Relaxed point defects in HfB2 (P6/mmm)

Each is one defect in a periodic cell, named by the atoms that it adds and removes. Nearby atoms may have rearranged, and its site needn't be the most stable one. Unless it was free, the lattice is the bulk crystal's, which may come from another functional.

Cu in place of one Hf atom (B54CuHf26), relaxed in r2SCAN:
81
Lattice="4.7047 8.1488 0 4.7047 -8.1488 0 0 0 -10.438" pbc="T T T"
Hf 6.271 -5.434 -10.437
Hf 4.706 -2.715 -10.437
Hf 7.858 -2.683 -10.437
Hf 3.135 -0.001 -10.437
Hf 6.31 -0.002 -10.437
Hf 4.708 2.718 -10.437
Hf 7.854 2.688 -10.437
Hf 6.255 5.458 -10.437
B 4.7 -6.351 -8.697
B 4.703 -4.534 -8.695
B 3.134 -3.623 -8.702
B 6.274 -3.621 -8.7
B 3.13 -1.809 -8.695
B 6.276 -1.809 -8.69
B 1.555 -0.903 -8.697
B 4.706 -0.905 -8.699
B 7.85 -0.9 -8.699
B 1.564 0.903 -8.689
B 4.707 0.904 -8.7
B 7.849 0.894 -8.699
B 3.133 1.809 -8.696
B 6.277 1.807 -8.692
B 3.136 3.625 -8.7
B 6.274 3.622 -8.701
B 4.703 4.533 -8.692
B 4.699 6.351 -8.699
Hf 6.269 -5.435 -6.963
Hf 4.701 -2.718 -6.954
Hf 7.839 -2.716 -6.958
Hf 3.132 -0.002 -6.963
Hf 6.272 -0.002 -6.958
Hf 4.702 2.715 -6.954
Hf 7.838 2.713 -6.96
Hf 6.269 5.431 -6.96
Hf 9.406 -0.002 -6.94
B 4.702 -6.338 -5.218
B 4.702 -4.529 -5.218
B 3.134 -3.623 -5.218
B 6.269 -3.623 -5.218
B 3.133 -1.812 -5.218
B 6.27 -1.813 -5.218
B 1.567 -0.907 -5.218
B 4.702 -0.907 -5.218
B 7.837 -0.908 -5.218
B 1.567 0.905 -5.218
B 4.701 0.904 -5.218
B 7.837 0.905 -5.218
B 3.133 1.809 -5.218
B 6.271 1.81 -5.218
B 3.134 3.619 -5.218
B 6.27 3.62 -5.218
B 4.702 4.526 -5.218
B 4.702 6.335 -5.218
Hf 6.269 -5.435 -3.473
Hf 4.701 -2.718 -3.481
Hf 7.839 -2.716 -3.478
Hf 3.132 -0.002 -3.473
Hf 6.272 -0.002 -3.478
Hf 9.406 -0.002 -3.495
Hf 4.702 2.715 -3.482
Hf 7.838 2.713 -3.476
Hf 6.269 5.431 -3.476
B 4.7 -6.351 -1.739
B 4.703 -4.534 -1.74
B 3.134 -3.623 -1.734
B 6.274 -3.621 -1.736
B 3.13 -1.809 -1.74
B 6.276 -1.809 -1.745
B 1.555 -0.903 -1.739
B 4.706 -0.905 -1.736
B 7.85 -0.9 -1.737
B 1.564 0.903 -1.748
B 4.708 0.904 -1.736
B 7.849 0.894 -1.737
B 3.133 1.809 -1.74
B 6.277 1.807 -1.744
B 3.136 3.625 -1.736
B 6.274 3.622 -1.735
B 4.703 4.533 -1.744
B 4.699 6.351 -1.737
Cu 0.334 0.189 -0.001

Cu in place of one B atom (B53CuHf27), relaxed in r2SCAN:
81
Lattice="4.7047 8.1488 0 4.7047 -8.1488 0 0 0 -10.438" pbc="T T T"
Cu 4.705 -6.338 -8.698
B 4.705 -4.395 -8.698
B 3.138 -3.596 -8.698
B 6.271 -3.596 -8.698
B 3.131 -1.814 -8.698
B 6.279 -1.814 -8.698
B 1.591 -0.917 -8.698
B 4.705 -0.905 -8.698
B 7.818 -0.917 -8.698
B 1.683 0.839 -8.698
B 7.727 0.839 -8.698
B 4.705 0.912 -8.698
B 3.158 1.797 -8.698
B 6.252 1.797 -8.698
B 3.132 3.619 -8.698
B 6.278 3.619 -8.698
B 4.705 4.527 -8.698
B 4.705 6.343 -8.698
Hf 1.568 -2.717 -6.959
Hf 4.705 -2.708 -6.953
Hf 3.144 -0.004 -6.953
Hf 6.265 -0.004 -6.953
Hf 4.705 2.717 -6.959
Hf 3.137 5.432 -6.959
Hf 1.598 2.733 -6.93
Hf 7.812 2.733 -6.93
Hf 4.705 8.115 -6.93
B 4.705 -6.338 -5.229
B 4.705 -4.524 -5.22
B 3.137 -3.617 -5.214
B 6.273 -3.617 -5.214
B 3.135 -1.811 -5.21
B 6.274 -1.811 -5.21
B 1.572 -0.907 -5.214
B 4.705 -0.905 -5.216
B 7.838 -0.907 -5.214
B 1.571 0.904 -5.22
B 4.705 0.907 -5.21
B 7.839 0.904 -5.22
B 3.14 1.809 -5.214
B 6.269 1.809 -5.214
B 3.139 3.623 -5.214
B 6.271 3.623 -5.214
B 4.705 4.527 -5.209
B 4.705 6.336 -5.214
Hf 3.137 -5.433 -3.479
Hf 4.705 -2.714 -3.479
Hf 0 0.001 -3.479
Hf 3.138 -0.001 -3.479
Hf 6.271 -0.001 -3.479
Hf 1.567 2.716 -3.479
Hf 4.705 2.718 -3.479
Hf 3.138 5.432 -3.479
Hf 6.271 5.432 -3.479
B 4.705 -6.338 -1.73
B 4.705 -4.524 -1.739
B 3.137 -3.617 -1.745
B 6.273 -3.617 -1.745
B 3.135 -1.811 -1.748
B 6.274 -1.811 -1.748
B 1.572 -0.907 -1.745
B 4.705 -0.905 -1.743
B 7.838 -0.907 -1.745
B 1.571 0.904 -1.739
B 4.705 0.907 -1.748
B 7.839 0.904 -1.739
B 3.14 1.809 -1.745
B 6.269 1.809 -1.745
B 3.139 3.623 -1.745
B 6.271 3.623 -1.745
B 4.705 4.527 -1.749
B 4.705 6.336 -1.745
Hf 1.568 -2.717 0.001
Hf 4.705 -2.708 -0.006
Hf 3.144 -0.004 -0.006
Hf 6.265 -0.004 -0.006
Hf 1.598 2.733 -0.029
Hf 4.705 2.717 0.001
Hf 7.812 2.733 -0.029
Hf 3.137 5.432 0.001
Hf 4.705 8.115 -0.029
